Relaxed structures: PbHfO3/BaSnO3 on Sr0.5Ca0.5ZrO3(001)

Each layer is strained to the substrate's lattice, and an alloy is one ordered cell. In a superlattice, the layers' middles were held while the interfaces relaxed.

Bulk PbHfO3, strained in its (001) plane, started from a⁻a⁻c⁺ tilts (PbHfO3), relaxed in r2SCAN:
{"group": "Pnma", "cell": {"a": 5.742, "b": 8.309, "c": 5.742}, "sites": [["Hf", "4a", 0, 0, 0], ["O", "4c", 0.0071, 0.25, 0.0587], ["O", "8d", 0.2099, 0.0291, 0.7097], ["Pb", "4c", 0.0143, 0.75, 0.4998]]}

Bulk PbHfO3, strained in its (001) plane, started from a⁻a⁻c⁻ tilts (PbHfO3), relaxed in r2SCAN:
{"group": "C2/c", "cell": {"a": 10.099, "b": 5.742, "c": 5.742, "beta": 124.32}, "sites": [["Hf", "4d", 0.25, 0.25, 0.5], ["O", "4e", 0, 0.2927, 0.25], ["O", "8f", 0.2333, 0.0474, 0.1861], ["Pb", "4e", 0, 0.2605, 0.75]]}

Bulk BaSnO3, strained in its (001) plane, started from a⁻a⁻c⁻ tilts (BaSnO3), relaxed in r2SCAN:
{"group": "I4/mcm", "cell": {"a": 5.742, "c": 8.356}, "sites": [["Ba", "4b", 0, 0.5, 0.25], ["O", "4a", 0, 0, 0.25], ["O", "8h", 0.2489, 0.2511, 0], ["Sn", "4c", 0, 0, 0]]}

A superlattice of the two layers (11 Ba, 13 Hf, 72 O, 13 Pb and 11 Sn atoms), relaxed in r2SCAN:
120
Lattice="5.742 0 0 0 5.742 0 0 0 49.9831" pbc="T T T"
O 4.426 1.542 0.081
O 4.192 4.426 0.092
O 0.068 0.001 2.1
Ba 2.876 0.012 2.114
O 2.81 2.867 2.098
Ba 5.735 2.881 2.113
Sn 0.005 0.004 4.183
O 4.28 1.412 4.157
O 1.406 1.468 4.216
Sn 2.866 2.875 4.184
O 1.465 4.339 4.214
O 4.334 4.283 4.155
Ba 2.871 0.002 6.272
O 5.723 0.001 6.272
Ba 0 2.873 6.272
O 2.89 2.873 6.271
Sn 0 0 8.356
O 1.431 1.44 8.354
O 4.302 1.431 8.359
Sn 2.871 2.871 8.356
O 1.44 4.311 8.354
O 4.311 4.302 8.359
O 0.003 0 10.446
Ba 2.871 0 10.446
Ba 0 2.871 10.446
O 2.868 2.871 10.446
Sn 0 0 12.535
O 1.431 1.44 12.537
O 4.302 1.431 12.532
Sn 2.871 2.871 12.535
O 1.44 4.311 12.537
O 4.311 4.302 12.532
Ba 2.871 0 14.624
O 5.739 0 14.624
Ba 0 2.871 14.624
O 2.874 2.871 14.624
Sn 0.002 0 16.709
O 4.278 1.408 16.725
O 1.405 1.466 16.701
Sn 2.868 2.873 16.709
O 1.465 4.337 16.691
O 4.335 4.278 16.721
Ba 2.873 0.004 18.799
O 2.836 2.88 18.797
Ba 5.741 2.874 18.777
O 0.032 5.731 18.797
O 4.41 1.538 20.805
Sn 0 0.001 20.885
O 1.54 1.327 20.937
Sn 2.875 2.872 20.885
O 1.33 4.201 20.919
O 4.195 4.415 20.873
Pb 2.97 0.074 22.928
Ba 0.016 2.883 22.922
O 5.562 0.024 22.961
O 2.961 2.77 22.959
O 1.696 4.555 24.839
O 1.181 1.68 25.019
Hf 2.862 2.858 25.054
Hf 0.021 5.73 25.06
O 4.058 1.175 25.155
O 4.559 4.044 25.19
Pb 0.032 2.851 27.125
O 2.59 3.007 27.134
Pb 2.821 5.616 27.11
O 0.285 5.66 27.135
O 4.062 1.194 28.979
O 4.554 4.059 29.033
Hf 5.727 0.005 29.216
Hf 2.882 2.868 29.221
O 1.194 1.676 29.398
O 1.679 4.55 29.442
Pb 2.867 0.071 31.284
O 3.196 2.828 31.291
Pb 5.741 2.957 31.277
O 5.418 5.707 31.29
O 1.204 1.666 33.124
O 1.667 4.537 33.124
Hf 0 0 33.366
Hf 2.871 2.871 33.366
O 4.075 1.205 33.608
O 4.538 4.076 33.608
O 0.337 0.041 35.443
Pb 5.741 2.789 35.443
O 2.534 2.912 35.443
Pb 2.872 5.66 35.443
O 4.075 1.205 37.278
O 4.538 4.076 37.278
Hf 0 0 37.52
Hf 2.871 2.871 37.52
O 1.204 1.666 37.762
O 1.667 4.537 37.762
Pb 2.87 0.082 39.597
O 3.208 2.83 39.597
Pb 0.001 2.953 39.597
O 5.405 5.701 39.597
O 1.204 1.665 41.443
O 1.667 4.536 41.446
Hf 2.878 2.869 41.668
Hf 5.735 5.74 41.669
O 4.072 1.201 41.9
O 4.542 4.072 41.901
O 0.305 0.034 43.756
Pb 0.02 2.788 43.756
O 2.564 2.903 43.75
Pb 2.851 5.657 43.758
O 4.022 1.138 45.675
O 4.592 4.01 45.666
Hf 2.856 2.863 45.827
Hf 0.017 5.736 45.832
O 1.153 1.705 46.013
O 1.721 4.578 46.006
Pb 2.94 0.081 47.924
O 3.11 2.821 47.893
Pb 5.671 2.965 47.924
O 5.491 5.66 47.901
O 1.548 1.303 49.89
O 1.299 4.187 49.898
Sn 5.736 0.005 49.975
Hf 2.872 2.879 49.972
